Relaxed surfaces of MgVPt6 (Fm-3m)

Miller indices refer to the conventional cell with roughly a = 7.8 Å. A slab's termination, or an adsorbate's site, needn't be the most stable one. Unless it was free, the lattice is the bulk crystal's, which may come from another functional.

A (111) slab (3 Mg, 18 Pt and 3 V atoms, net moment 3.3 μB), relaxed in r2SCAN with the first 8 atoms held:
24
Lattice="5.523 0 0 -2.7615 4.7831 0 0 0 25.8338" pbc="T T F"
Pt 0 1.594 11.79
V 2.761 1.594 11.79
Pt -1.381 3.986 11.79
Pt 1.381 3.986 11.79
Pt 1.381 0.797 14.044
Pt 4.142 0.797 14.044
Mg 0 3.189 14.044
Pt 2.761 3.189 14.044
Pt 1.368 0.79 7.285
Pt 4.155 0.79 7.285
Pt 2.761 3.203 7.285
V 0 3.189 7.356
Mg 0 0 9.494
Pt 2.761 0.01 9.564
Pt 1.389 2.387 9.564
Pt 4.134 2.387 9.564
Pt 2.761 0.006 16.276
Pt 1.386 2.389 16.276
Pt 4.137 2.389 16.276
V 0 0 16.433
Pt 0 1.56 18.513
Pt -1.411 4.003 18.513
Pt 1.411 4.003 18.513
Mg 2.761 1.594 18.748

A (311) slab (5 Mg, 30 Pt and 5 V atoms, net moment 6.4 μB), relaxed in r2SCAN with the first 16 atoms held:
40
Lattice="5.523 0 0 -2.7615 9.1588 0 0 0 25.1576" pbc="T T F"
Pt 1.381 2.082 10.813
Pt 4.142 2.082 10.813
V 0 6.661 10.813
Pt 2.761 6.661 10.813
Mg 0 0 11.99
Pt 2.761 0 11.99
Pt -1.381 4.579 11.99
Pt 1.381 4.579 11.99
Pt 0 2.498 13.168
V 2.761 2.498 13.168
Pt -1.381 7.077 13.168
Pt 1.381 7.077 13.168
Pt 1.381 0.416 14.345
Pt 4.142 0.416 14.345
Mg 0 4.996 14.345
Pt 2.761 4.996 14.345
Mg 0 8.299 7.228
Pt 2.761 8.501 7.404
Pt 1.375 3.625 7.459
Pt 4.148 3.625 7.459
Pt 2.761 1.56 8.384
V 0 1.652 8.415
Pt -1.358 6.256 8.437
Pt 1.358 6.256 8.437
Mg 2.761 4.169 9.648
Pt 0 4.239 9.689
Pt -1.355 8.715 9.677
Pt 1.355 8.715 9.677
Pt 1.396 2.899 15.472
Pt 4.127 2.899 15.472
Pt 0 7.47 15.485
V 2.761 7.544 15.53
Pt -1.345 5.433 16.754
Pt 1.345 5.433 16.754
Mg 2.761 0.905 16.919
Pt 0 0.975 16.879
V 0 3.367 17.655
Pt -1.439 7.951 17.693
Pt 1.439 7.951 17.693
Pt 2.761 3.416 17.777

A (100) slab (3 Mg, 18 Pt and 3 V atoms, net moment 3.6 μB), relaxed in r2SCAN:
24
Lattice="5.523 0 0 0 5.523 0 0 0 26.276" pbc="T T F"
Pt 4.026 1.429 7.548
Pt 4.026 4.094 7.548
Mg 0.116 0 9.087
Pt 0.206 2.761 9.144
Pt 2.727 0 9.284
V 2.75 2.761 9.306
Pt 1.367 1.381 11.17
Pt 4.151 1.383 11.214
Pt 1.367 4.142 11.17
Pt 4.151 4.14 11.214
Pt 2.693 0 13.138
V 5.485 0 13.138
Pt 0.028 2.761 13.138
Mg 2.768 2.761 13.138
Pt 1.367 1.381 15.106
Pt 4.151 1.383 15.062
Pt 1.367 4.142 15.106
Pt 4.151 4.14 15.062
Pt 2.727 0 16.992
V 2.75 2.761 16.97
Pt 0.206 2.761 17.132
Mg 0.116 0 17.189
Pt 4.026 1.429 18.728
Pt 4.026 4.094 18.728

A (221) slab (8 Mg, 48 Pt and 8 V atoms, net moment 9 μB), relaxed in r2SCAN with the first 24 atoms held:
64
Lattice="5.523 0 0 0 16.569 0 0 0 24.3234" pbc="T T F"
V 0 3.682 10.534
Pt 2.761 3.682 10.534
Pt 0 11.966 10.534
Mg 2.761 11.966 10.534
Pt 1.381 5.983 11.185
Pt 4.142 5.983 11.185
Pt 1.381 14.268 11.185
Pt 4.142 14.268 11.185
Mg 0 0 11.836
Pt 2.761 0 11.836
Pt 0 8.284 11.836
V 2.761 8.284 11.836
Pt 1.381 2.301 12.487
Pt 4.142 2.301 12.487
Pt 1.381 10.586 12.487
Pt 4.142 10.586 12.487
Pt 0 4.602 13.138
Mg 2.761 4.602 13.138
V 0 12.887 13.138
Pt 2.761 12.887 13.138
Pt 1.381 6.904 13.789
Pt 4.142 6.904 13.789
Pt 1.381 15.188 13.789
Pt 4.142 15.188 13.789
Pt 1.42 0.462 7.409
Pt 4.103 0.462 7.409
Pt 1.357 8.962 7.354
Pt 4.166 8.962 7.354
Mg 2.761 2.805 7.727
Pt 0 2.779 8.009
V 0 11.046 8.043
Pt 2.761 11.185 7.965
Pt 1.346 4.977 8.619
Pt 4.177 4.977 8.619
Pt 1.401 13.371 8.573
Pt 4.122 13.371 8.573
Mg 0 7.311 9.045
Pt 2.761 7.306 9.176
Pt 0 15.596 9.216
V 2.761 15.677 9.193
Pt 1.387 1.37 9.924
Pt 4.136 1.37 9.924
Pt 1.391 9.612 9.934
Pt 4.132 9.612 9.934
Pt 0 0.98 14.425
Mg 0 9.201 14.445
Pt 2.761 9.202 14.379
V 2.761 0.85 14.516
Pt 1.361 3.345 15.192
Pt 4.162 3.345 15.192
Pt 1.394 11.564 15.162
Pt 4.129 11.564 15.162
V 0 5.548 15.624
Pt 0 13.796 15.674
Pt 2.761 5.555 15.789
Mg 2.761 13.769 15.963
Pt 1.397 16.112 16.349
Pt 4.126 16.112 16.349
Pt 1.36 7.8 16.404
Pt 4.163 7.8 16.404
Pt 2.761 1.777 16.838
V 2.761 10.019 16.808
Pt 0 10.049 16.903
Mg 0 1.827 17.043

A (221) slab (8 Mg, 48 Pt and 8 V atoms, net moment 9.2 μB), relaxed in r2SCAN with the first 28 atoms held:
64
Lattice="5.523 0 0 0 16.569 0 0 0 24.9743" pbc="T T F"
Pt 0 4.602 10.534
Mg 2.761 4.602 10.534
V 0 12.887 10.534
Pt 2.761 12.887 10.534
Pt 1.381 6.904 11.185
Pt 4.142 6.904 11.185
Pt 1.381 15.188 11.185
Pt 4.142 15.188 11.185
Pt 0 0.92 11.836
V 2.761 0.92 11.836
Mg 0 9.205 11.836
Pt 2.761 9.205 11.836
Pt 1.381 3.222 12.487
Pt 4.142 3.222 12.487
Pt 1.381 11.506 12.487
Pt 4.142 11.506 12.487
V 0 5.523 13.138
Pt 2.761 5.523 13.138
Pt 0 13.807 13.138
Mg 2.761 13.807 13.138
Pt 1.381 7.824 13.789
Pt 4.142 7.824 13.789
Pt 1.381 16.109 13.789
Pt 4.142 16.109 13.789
Mg 0 1.841 14.44
Pt 2.761 1.841 14.44
Pt 0 10.125 14.44
V 2.761 10.125 14.44
Pt 1.357 1.614 7.355
Pt 4.166 1.614 7.355
Mg 2.761 11.958 7.914
V 0 3.701 8.039
Pt 2.761 3.835 7.954
Pt 0 12.018 8.142
Pt 1.4 6.026 8.588
Pt 4.123 6.026 8.588
Pt 1.367 14.227 8.617
Pt 4.156 14.227 8.617
Mg 0 16.539 9.053
Pt 0 8.281 9.201
Pt 2.761 16.539 9.197
V 2.761 8.263 9.356
Pt 1.408 10.488 9.796
Pt 4.115 10.488 9.796
Pt 1.393 2.262 9.937
Pt 4.13 2.262 9.937
Pt 1.38 12.429 15.049
Pt 4.143 12.429 15.049
Pt 1.396 4.213 15.165
Pt 4.127 4.213 15.165
Pt 0 6.446 15.679
V 0 14.704 15.837
Pt 2.761 14.787 15.761
Mg 2.761 6.417 15.972
Pt 1.425 8.784 16.333
Pt 4.098 8.784 16.333
Pt 1.358 0.443 16.414
Pt 4.165 0.443 16.414
V 2.761 2.676 16.843
Pt 0 2.684 16.891
Pt 2.761 10.992 16.97
Mg 0 10.963 17.226
Pt 1.345 13.31 17.564
Pt 4.178 13.31 17.564

A (211) slab (7 Mg, 42 Pt and 7 V atoms, net moment 8.9 μB), relaxed in r2SCAN with the first 24 atoms held:
56
Lattice="5.523 0 0 0 13.5285 0 0 0 24.9233" pbc="T T F"
Mg 0 0 10.469
Pt 2.761 0 10.469
V 0 6.764 10.469
Pt 2.761 6.764 10.469
Pt 1.381 4.51 11.266
Pt 4.142 4.51 11.266
Pt 1.381 11.274 11.266
Pt 4.142 11.274 11.266
Pt 0 2.255 12.063
V 2.761 2.255 12.063
Pt 0 9.019 12.063
Mg 2.761 9.019 12.063
Pt 1.381 0 12.86
Pt 4.142 0 12.86
Pt 1.381 6.764 12.86
Pt 4.142 6.764 12.86
Mg 0 4.51 13.657
Pt 2.761 4.51 13.657
V 0 11.274 13.657
Pt 2.761 11.274 13.657
Pt 1.381 2.255 14.455
Pt 4.142 2.255 14.455
Pt 1.381 9.019 14.455
Pt 4.142 9.019 14.455
Mg 0 9.041 7.255
Pt 2.761 2.048 7.389
Pt 2.761 9.084 7.402
V 0 2.163 7.488
Pt 1.357 13.399 8.109
Pt 4.166 13.399 8.109
Pt 1.327 6.766 8.16
Pt 4.196 6.766 8.16
Mg 2.761 4.483 8.546
Pt 0 4.511 8.79
Pt 0 11.242 8.798
V 2.761 11.184 8.798
Pt 1.396 2.295 9.706
Pt 4.127 2.295 9.706
Pt 1.368 9.038 9.707
Pt 4.155 9.038 9.707
Pt 0 6.71 15.214
Pt 0 13.45 15.197
Mg 2.761 13.52 15.246
V 2.761 6.814 15.328
Pt 1.361 4.459 16.125
Pt 4.162 4.459 16.125
Pt 1.358 11.24 16.064
Pt 4.165 11.24 16.064
V 0 2.194 16.728
Pt 2.761 9.012 16.846
Pt 2.761 2.288 16.88
Mg 0 9.086 17.042
Pt 1.376 0.112 17.503
Pt 4.147 0.112 17.503
Pt 1.416 6.803 17.495
Pt 4.107 6.803 17.495

A (211) slab (7 Mg, 42 Pt and 7 V atoms, net moment 6.6 μB), relaxed in r2SCAN:
56
Lattice="5.523 0 0 0 13.5285 0 0 0 25.7205" pbc="T T F"
Pt 3.948 8.654 7.437
Pt 4.469 2.324 7.663
Mg 2.826 0.025 7.992
Pt 0.115 6.735 8.103
Pt 0.062 13.514 8.167
V 2.614 6.775 8.262
Pt 3.904 4.675 8.736
Pt 1.182 4.382 8.798
Pt 4.15 11.244 8.885
Pt 1.471 11.303 8.937
Mg 0.065 9.03 9.547
Pt 2.633 2.275 9.583
V 0.121 2.12 9.705
Pt 2.759 9.057 9.716
Pt 1.416 0.011 10.523
Pt 1.335 6.769 10.523
Pt 4.123 6.769 10.513
Pt 4.155 13.516 10.5
Mg 2.735 4.507 11.186
Pt 5.502 4.5 11.227
V 2.788 11.249 11.188
Pt 0.013 11.264 11.308
Pt 4.175 2.254 11.996
Pt 1.419 2.273 12.053
Pt 1.392 9.045 12.066
Pt 4.16 9.013 12.127
Mg 0.025 0 12.86
Pt 2.806 0 12.86
Pt 2.713 6.764 12.86
V 5.476 6.764 12.86
Pt 4.16 4.516 13.593
Pt 1.392 4.483 13.655
Pt 1.419 11.256 13.667
Pt 4.175 11.274 13.725
Pt 0.013 2.264 14.413
V 2.788 2.279 14.532
Mg 2.735 9.022 14.534
Pt 5.502 9.029 14.494
Pt 4.155 0.012 15.22
Pt 1.335 6.759 15.198
Pt 4.123 6.76 15.207
Pt 1.416 13.517 15.198
Pt 2.759 4.471 16.004
V 0.121 11.409 16.015
Pt 2.633 11.254 16.138
Mg 0.065 4.499 16.174
Pt 1.471 2.225 16.783
Pt 4.15 2.285 16.835
Pt 1.182 9.146 16.923
Pt 3.904 8.854 16.984
V 2.614 6.753 17.458
Pt 0.062 0.015 17.553
Pt 0.115 6.794 17.617
Mg 2.826 13.504 17.729
Pt 4.469 11.204 18.058
Pt 3.948 4.874 18.283
